Relaxed structures: I4/mmm RbAgO(100) on I-42d CuInS2(103)

2 cells of RbAgO(100) on 2 of CuInS2(103), with [001] along [010]; the film is strained by −0.3% and −4.3% in the plane and +1.8% along its normal. The learned potential PET-MAD placed the film on the substrate, for up to three pairs of terminations. DFT then relaxed up to 6 Å on each side of the interface, with the rest of the substrate held and the rest of the film rigid, and the same atoms of each slab alone.

The interface (32 Ag, 32 Cu, 32 In, 32 O, 32 Rb and 64 S atoms), relaxed in r2SCAN+rVV10:
224
Lattice="5.4971 0 0 0 19.8802 0 0 0 60.48" pbc="T T F"
S 1.48 9.697 7.35
S 4.228 19.637 7.35
Cu 2.813 1.105 8.134
S 1.555 6.146 8.123
Cu 0.065 11.045 8.134
S 4.303 16.087 8.123
Cu 0.409 8.055 8.47
Cu 3.158 17.995 8.47
In 0.388 4.387 9.152
In 3.136 14.327 9.152
In 5.398 0.118 9.447
S 1.416 2.138 9.351
In 2.65 10.058 9.447
S 4.165 12.078 9.351
S 4.122 8.059 9.853
S 1.374 17.999 9.853
Cu 2.554 6.288 10.159
Cu 5.303 16.228 10.159
S 3.955 4.421 10.691
S 1.206 14.361 10.691
Cu 2.846 2.458 11.156
Cu 0.097 12.398 11.156
S 4.157 0.634 11.576
S 1.408 10.574 11.576
In 5.477 8.569 11.858
In 2.728 18.509 11.858
S 1.538 6.65 12.226
S 4.286 16.59 12.226
In 0 4.74 12.641
In 2.748 14.681 12.641
S 1.374 2.693 12.936
S 4.123 12.633 12.936
Cu 0 0.91 13.409
Cu 2.748 10.85 13.409
S 3.963 8.935 13.792
S 1.215 18.875 13.792
Cu 2.748 7.02 14.176
Cu 0 16.96 14.176
S 4.123 5.238 14.649
S 1.374 15.178 14.649
In 2.748 3.19 14.943
In 0 13.13 14.943
S 4.282 1.275 15.327
S 1.534 11.215 15.327
In 0 9.3 15.711
In 2.748 19.241 15.711
S 1.374 7.253 16.006
S 4.123 17.193 16.006
Cu 0 5.47 16.478
Cu 2.748 15.41 16.478
S 1.215 3.555 16.862
S 3.963 13.495 16.862
Cu 0 1.64 17.246
Cu 2.748 11.58 17.246
S 4.123 9.798 17.719
S 1.374 19.738 17.719
In 2.748 7.75 18.013
In 0 17.69 18.013
S 4.282 5.835 18.397
S 1.534 15.775 18.397
In 2.748 3.92 18.781
In 0 13.86 18.781
S 4.123 1.873 19.075
S 1.374 11.813 19.075
Cu 2.748 0.09 19.548
Cu 0 10.03 19.548
S 1.215 8.115 19.932
S 3.963 18.055 19.932
Cu 0 6.2 20.316
Cu 2.748 16.14 20.316
S 1.374 4.418 20.789
S 4.123 14.358 20.789
In 0 2.37 21.083
In 2.748 12.31 21.083
S 1.534 0.455 21.467
S 4.282 10.395 21.467
In 2.748 8.48 21.851
In 0 18.42 21.851
S 4.123 6.433 22.145
S 1.374 16.373 22.145
Cu 2.748 4.65 22.618
Cu 0 14.59 22.618
S 3.963 2.735 23.002
S 1.215 12.675 23.002
Cu 2.748 0.82 23.386
Cu 0 10.76 23.386
S 1.374 8.978 23.859
S 4.123 18.918 23.859
In 0 6.93 24.153
In 2.748 16.87 24.153
S 1.534 5.015 24.537
S 4.282 14.955 24.537
In 0 3.1 24.921
In 2.748 13.04 24.921
S 1.374 1.053 25.215
S 4.123 10.993 25.215
Cu 2.748 9.21 25.688
Cu 0 19.15 25.688
S 3.981 7.311 26.088
S 1.236 17.247 26.074
Cu 2.763 5.397 26.448
Cu 0.044 15.317 26.433
S 4.122 3.597 26.931
S 1.407 13.523 26.941
In 2.743 1.545 27.196
In 0.025 11.462 27.184
S 4.321 19.556 27.635
S 1.571 9.577 27.671
In 2.763 17.655 28.006
In 5.446 7.709 28.077
S 1.313 5.618 28.224
S 4.133 15.568 28.234
Cu 2.865 13.708 28.725
Cu 5.492 3.814 28.785
S 1.227 1.899 29.148
S 4.076 11.806 29.183
Cu 5.372 0.011 29.697
Cu 2.608 9.938 29.73
S 1.411 18.137 29.988
S 4.087 8.122 30.082
In 0.11 16.045 30.138
In 2.684 6.072 30.198
In 0.58 12.012 30.625
S 1.714 14.184 30.65
In 3.156 2.026 30.67
S 4.302 4.201 30.706
S 4.34 0.263 31.704
S 1.706 10.3 31.785
O 1.83 6.258 32.039
O 4.984 16.273 32.067
Rb 2.48 16.536 32.765
Rb 4.651 6.391 33.075
Ag 1.813 4.543 33.23
Ag 1.8 7.973 33.29
Ag 5.277 14.604 33.289
Ag 5.32 17.946 33.325
Rb 4.491 2.58 34.314
Rb 2.695 12.658 34.259
Rb 4.406 9.936 34.379
Rb 2.868 19.702 34.619
O 1.694 3.129 34.667
O 0.013 13.133 34.662
O 1.582 9.253 34.882
O 0.19 19.216 34.881
Ag 1.403 4.647 36.038
Ag 1.325 7.672 36.124
Ag 0.331 14.616 36.062
Ag 0.423 17.631 36.139
Rb 0.895 11.212 36.725
Rb 0.875 1.296 36.762
O 3.635 1.265 36.773
O 3.636 11.203 36.762
O 1.089 6.116 37.428
O 0.66 16.086 37.452
Rb 3.857 6.223 37.794
Rb 3.391 16.154 37.796
Ag 3.634 2.716 38.193
Ag 3.633 9.741 38.195
Ag 3.634 12.656 38.193
Ag 3.633 19.681 38.195
Rb 0.885 4.428 39.65
Rb 0.885 14.368 39.65
O 3.633 4.154 39.651
Rb 0.887 8.03 39.655
O 3.635 8.303 39.653
O 3.633 14.094 39.651
Rb 0.887 17.971 39.655
O 3.635 18.243 39.653
Ag 3.634 2.721 41.113
Ag 3.634 9.738 41.112
Ag 3.634 12.661 41.113
Ag 3.634 19.678 41.112
Rb 3.634 6.228 41.538
Rb 3.634 16.169 41.538
O 0.885 6.227 41.832
O 0.885 16.167 41.832
O 3.634 1.259 42.544
O 3.634 11.2 42.544
Rb 0.886 1.26 42.839
Rb 0.886 11.2 42.839
Ag 0.885 4.771 43.268
Ag 0.886 7.686 43.266
Ag 0.885 14.711 43.268
Ag 0.886 17.626 43.266
Rb 3.636 3.06 44.727
O 0.887 3.333 44.726
O 0.884 9.124 44.724
Rb 3.634 9.398 44.722
Rb 3.636 13 44.727
O 0.887 13.273 44.726
O 0.884 19.064 44.724
Rb 3.634 19.338 44.722
Ag 0.886 4.768 46.185
Ag 0.885 7.691 46.186
Ag 0.886 14.708 46.185
Ag 0.885 17.631 46.186
Rb 0.886 1.258 46.611
Rb 0.886 11.198 46.611
O 3.633 1.256 46.826
O 3.633 11.196 46.826
O 0.883 6.229 47.632
O 0.883 16.169 47.632
Rb 3.634 6.228 47.983
Rb 3.634 16.168 47.983
Ag 3.635 2.705 48.265
Ag 3.629 9.749 48.267
Ag 3.635 12.645 48.265
Ag 3.629 19.689 48.267
O 3.633 4.116 49.733
O 3.629 8.338 49.737
O 3.633 14.056 49.733
O 3.629 18.278 49.737
Rb 0.886 4.432 49.786
Rb 0.885 8.014 49.8
Rb 0.886 14.372 49.786
Rb 0.885 17.954 49.8
Ag 3.631 2.718 51.214
Ag 3.636 9.748 51.208
Ag 3.631 12.658 51.214
Ag 3.636 19.688 51.208
O 3.64 1.261 52.638
O 3.64 11.201 52.638
Rb 0.89 1.261 53.112
Rb 0.89 11.201 53.112

The strained slab of I4/mmm RbAgO(100) alone (32 Ag, 32 O and 32 Rb atoms), relaxed in r2SCAN+rVV10:
96
Lattice="5.4971 0 0 0 19.8802 0 0 0 35.84" pbc="T T F"
Rb 3.64 6.224 6.964
Rb 3.645 16.166 6.963
O 0.892 6.221 7.447
O 0.896 16.161 7.448
Ag 0.895 4.784 8.892
Ag 0.891 7.654 8.894
Ag 0.897 14.724 8.893
Ag 0.894 17.594 8.895
Rb 3.645 3.062 10.376
O 0.897 3.368 10.355
O 0.892 9.069 10.358
Rb 3.641 9.365 10.383
Rb 3.646 13.005 10.379
O 0.898 13.309 10.355
O 0.894 19.008 10.359
Rb 3.642 19.301 10.387
Ag 0.896 4.778 11.828
Ag 0.893 7.659 11.831
Ag 0.897 14.718 11.829
Ag 0.895 17.598 11.832
Rb 0.896 1.249 12.118
Rb 0.895 11.188 12.118
O 3.644 1.245 12.488
O 3.643 11.185 12.487
O 0.895 6.217 13.278
O 0.896 16.157 13.279
Rb 3.644 6.215 13.532
Rb 3.645 16.155 13.534
Ag 3.645 2.702 13.934
Ag 3.644 9.728 13.936
Ag 3.645 12.643 13.934
Ag 3.644 19.668 13.936
O 3.644 4.141 15.392
Rb 0.896 4.415 15.39
Rb 0.898 8.017 15.396
O 3.646 8.29 15.394
O 3.644 14.081 15.392
Rb 0.896 14.355 15.39
Rb 0.898 17.957 15.396
O 3.646 18.23 15.394
Ag 3.645 2.708 16.854
Ag 3.645 9.725 16.853
Ag 3.645 12.648 16.854
Ag 3.645 19.665 16.853
Rb 3.645 6.215 17.279
Rb 3.645 16.155 17.279
O 0.896 6.214 17.573
O 0.896 16.154 17.573
O 3.645 1.246 18.284
O 3.645 11.186 18.284
Rb 0.897 1.247 18.58
Rb 0.897 11.187 18.58
Ag 0.896 4.758 19.009
Ag 0.896 7.673 19.007
Ag 0.896 14.698 19.009
Ag 0.896 17.613 19.007
Rb 3.646 3.047 20.468
O 0.898 3.319 20.467
O 0.895 9.111 20.464
Rb 3.645 9.385 20.463
Rb 3.646 12.987 20.468
O 0.898 13.26 20.467
O 0.895 19.051 20.464
Rb 3.645 19.325 20.463
Ag 0.897 4.755 21.925
Ag 0.896 7.678 21.926
Ag 0.897 14.695 21.925
Ag 0.896 17.618 21.926
Rb 0.897 1.245 22.352
Rb 0.897 11.185 22.352
O 3.644 1.243 22.567
O 3.644 11.183 22.567
O 0.894 6.216 23.373
O 0.894 16.156 23.373
Rb 3.645 6.215 23.724
Rb 3.645 16.155 23.724
Ag 3.646 2.692 24.006
Ag 3.64 9.736 24.008
Ag 3.646 12.632 24.006
Ag 3.64 19.676 24.008
O 3.644 4.103 25.474
Rb 0.897 4.419 25.527
Rb 0.896 8.001 25.541
O 3.64 8.325 25.478
O 3.644 14.043 25.474
Rb 0.897 14.359 25.527
Rb 0.896 17.941 25.541
O 3.64 18.265 25.478
Ag 3.647 9.735 26.949
Ag 3.647 19.675 26.949
Ag 3.642 2.705 26.954
Ag 3.642 12.645 26.954
O 3.651 1.248 28.379
O 3.651 11.188 28.379
Rb 0.9 1.248 28.853
Rb 0.9 11.188 28.853

The interface (32 Ag, 32 Cu, 32 In, 32 O, 32 Rb and 64 S atoms), relaxed in r2SCAN+rVV10:
224
Lattice="5.4971 0 0 0 19.8802 0 0 0 60.48" pbc="T T F"
S 1.615 1.602 7.459
S 4.363 11.542 7.459
S 4.259 7.577 8.273
S 1.511 17.517 8.273
In 3.168 9.812 8.409
In 0.419 19.752 8.409
S 4.051 3.594 9.161
S 1.302 13.534 9.161
In 3.095 5.795 9.389
In 0.346 15.735 9.389
Cu 2.523 1.773 9.485
Cu 5.271 11.713 9.485
S 1.226 9.82 9.963
S 3.974 19.76 9.963
Cu 5.376 7.92 10.255
Cu 2.628 17.86 10.255
S 1.232 6.123 10.915
S 3.981 16.063 10.915
In 5.492 3.933 11.115
In 2.744 13.873 11.115
S 1.545 2.067 11.552
S 4.294 12.007 11.552
In 5.454 0.182 11.925
In 2.705 10.123 11.925
S 4.119 8.098 12.202
S 1.37 18.038 12.202
Cu 2.752 6.288 12.652
Cu 0.004 16.229 12.652
S 3.963 4.375 13.072
S 1.215 14.316 13.072
Cu 2.748 2.46 13.456
Cu 0 12.4 13.456
S 4.123 0.678 13.929
S 1.374 10.618 13.929
In 0 8.57 14.224
In 2.748 18.511 14.224
S 1.534 6.655 14.607
S 4.282 16.595 14.607
In 0 4.74 14.991
In 2.748 14.681 14.991
S 1.374 2.693 15.286
S 4.123 12.633 15.286
Cu 0 0.91 15.759
Cu 2.748 10.85 15.759
S 3.963 8.935 16.142
S 1.215 18.875 16.142
Cu 2.748 7.02 16.526
Cu 0 16.96 16.526
S 4.123 5.238 16.999
S 1.374 15.178 16.999
In 2.748 3.19 17.294
In 0 13.13 17.294
S 4.282 1.275 17.677
S 1.534 11.215 17.677
In 0 9.3 18.061
In 2.748 19.241 18.061
S 1.374 7.253 18.356
S 4.123 17.193 18.356
Cu 0 5.47 18.828
Cu 2.748 15.41 18.828
S 1.215 3.555 19.212
S 3.963 13.495 19.212
Cu 0 1.64 19.596
Cu 2.748 11.58 19.596
S 4.123 9.798 20.069
S 1.374 19.738 20.069
In 2.748 7.75 20.363
In 0 17.69 20.363
S 4.282 5.835 20.747
S 1.534 15.775 20.747
In 2.748 3.92 21.131
In 0 13.86 21.131
S 4.123 1.873 21.425
S 1.374 11.813 21.425
Cu 2.748 0.09 21.898
Cu 0 10.03 21.898
S 1.215 8.115 22.282
S 3.963 18.055 22.282
Cu 0 6.2 22.666
Cu 2.748 16.14 22.666
S 1.374 4.418 23.139
S 4.123 14.358 23.139
In 0 2.37 23.433
In 2.748 12.31 23.433
S 1.534 0.455 23.817
S 4.282 10.395 23.817
In 2.748 8.48 24.201
In 0 18.42 24.201
S 4.123 6.433 24.495
S 1.374 16.373 24.495
Cu 2.748 4.65 24.968
Cu 0 14.59 24.968
S 3.963 2.735 25.352
S 1.215 12.675 25.352
Cu 2.748 0.82 25.736
Cu 0 10.76 25.736
S 1.374 8.978 26.209
S 4.123 18.918 26.209
In 0 6.923 26.505
In 2.765 16.854 26.487
S 1.546 5.019 26.91
S 4.297 14.945 26.898
In 0.011 3.103 27.253
In 2.759 13.031 27.254
S 1.386 1.056 27.566
S 4.123 10.982 27.565
Cu 0.007 19.174 28.049
Cu 2.731 9.227 28.069
S 3.892 7.257 28.375
S 1.168 17.203 28.353
Cu 2.624 5.365 28.938
Cu 5.431 15.297 28.877
S 4.146 3.623 29.266
S 1.408 13.547 29.272
In 2.759 1.581 29.587
In 5.472 11.528 29.591
S 1.353 9.46 29.907
S 4.142 19.391 29.896
In 5.381 7.362 30.312
In 2.688 17.281 30.264
Cu 0.436 3.786 30.593
Cu 3.163 13.728 30.64
S 1.541 5.678 30.921
S 4.337 15.592 30.853
Cu 0.172 0.502 30.992
Cu 2.846 10.457 31.046
S 1.466 2.057 31.638
S 4.196 11.996 31.654
O 1.704 17.657 32.009
O 4.391 7.728 32.052
Ag 4.003 5.976 33.143
Ag 3.995 9.398 33.24
Ag 1.966 15.912 33.174
Rb 4.747 17.711 33.236
Ag 1.996 19.379 33.184
Rb 1.328 7.742 33.499
Rb 1.083 4.124 34.239
Rb 1.044 11.444 34.244
Rb 4.806 14.092 34.254
Rb 4.918 1.41 34.378
O 3.753 4.572 34.61
O 2.112 14.484 34.627
O 2.28 0.768 34.773
O 3.618 10.697 34.781
Ag 3.507 6.085 35.974
Ag 2.393 16.014 35.978
Ag 2.492 19.067 36.029
Ag 3.425 9.141 36.065
O 0.196 2.687 36.676
Rb 2.934 2.706 36.655
O 0.199 12.625 36.671
Rb 2.955 12.629 36.675
O 2.72 17.511 37.337
O 3.187 7.571 37.351
Rb 0.449 7.649 37.73
Rb 5.454 17.59 37.716
Ag 0.198 1.224 38.1
Ag 0.198 4.138 38.098
Ag 0.198 11.164 38.1
Ag 0.198 14.078 38.098
O 0.197 5.577 39.556
Rb 2.946 5.851 39.554
Rb 2.948 9.453 39.559
O 0.2 9.725 39.558
O 0.197 15.517 39.556
Rb 2.946 15.791 39.554
Rb 2.948 19.393 39.559
O 0.2 19.665 39.558
Ag 0.199 1.221 41.017
Ag 0.198 4.144 41.018
Ag 0.199 11.161 41.017
Ag 0.198 14.084 41.018
Rb 0.199 7.651 41.443
Rb 0.199 17.591 41.443
O 2.947 7.65 41.737
O 2.947 17.59 41.737
O 0.199 2.682 42.448
O 0.199 12.622 42.448
Rb 2.947 2.683 42.744
Rb 2.947 12.623 42.744
Ag 2.946 6.194 43.173
Ag 2.947 9.108 43.17
Ag 2.946 16.134 43.173
Ag 2.947 19.049 43.17
O 2.946 0.607 44.628
Rb 0.198 0.881 44.627
Rb 0.2 4.483 44.632
O 2.948 4.755 44.63
O 2.946 10.547 44.628
Rb 0.198 10.821 44.627
Rb 0.2 14.423 44.632
O 2.948 14.695 44.63
Ag 2.947 6.191 46.089
Ag 2.947 9.114 46.09
Ag 2.947 16.131 46.089
Ag 2.947 19.054 46.09
Rb 2.947 2.681 46.515
Rb 2.947 12.621 46.515
O 0.198 2.679 46.731
O 0.198 12.619 46.731
O 2.945 7.652 47.536
O 2.945 17.592 47.536
Rb 0.198 7.65 47.888
Rb 0.198 17.59 47.888
Ag 0.194 1.231 48.172
Ag 0.199 4.128 48.17
Ag 0.194 11.171 48.172
Ag 0.199 14.068 48.17
O 0.198 5.539 49.638
O 0.193 9.761 49.642
O 0.198 15.479 49.638
O 0.193 19.701 49.642
Rb 2.948 5.855 49.691
Rb 2.947 9.437 49.705
Rb 2.948 15.795 49.691
Rb 2.947 19.377 49.705
Ag 0.2 1.23 51.112
Ag 0.196 4.141 51.118
Ag 0.2 11.17 51.112
Ag 0.196 14.081 51.118
O 0.204 2.684 52.543
O 0.204 12.624 52.543
Rb 2.951 2.684 53.016
Rb 2.951 12.624 53.016
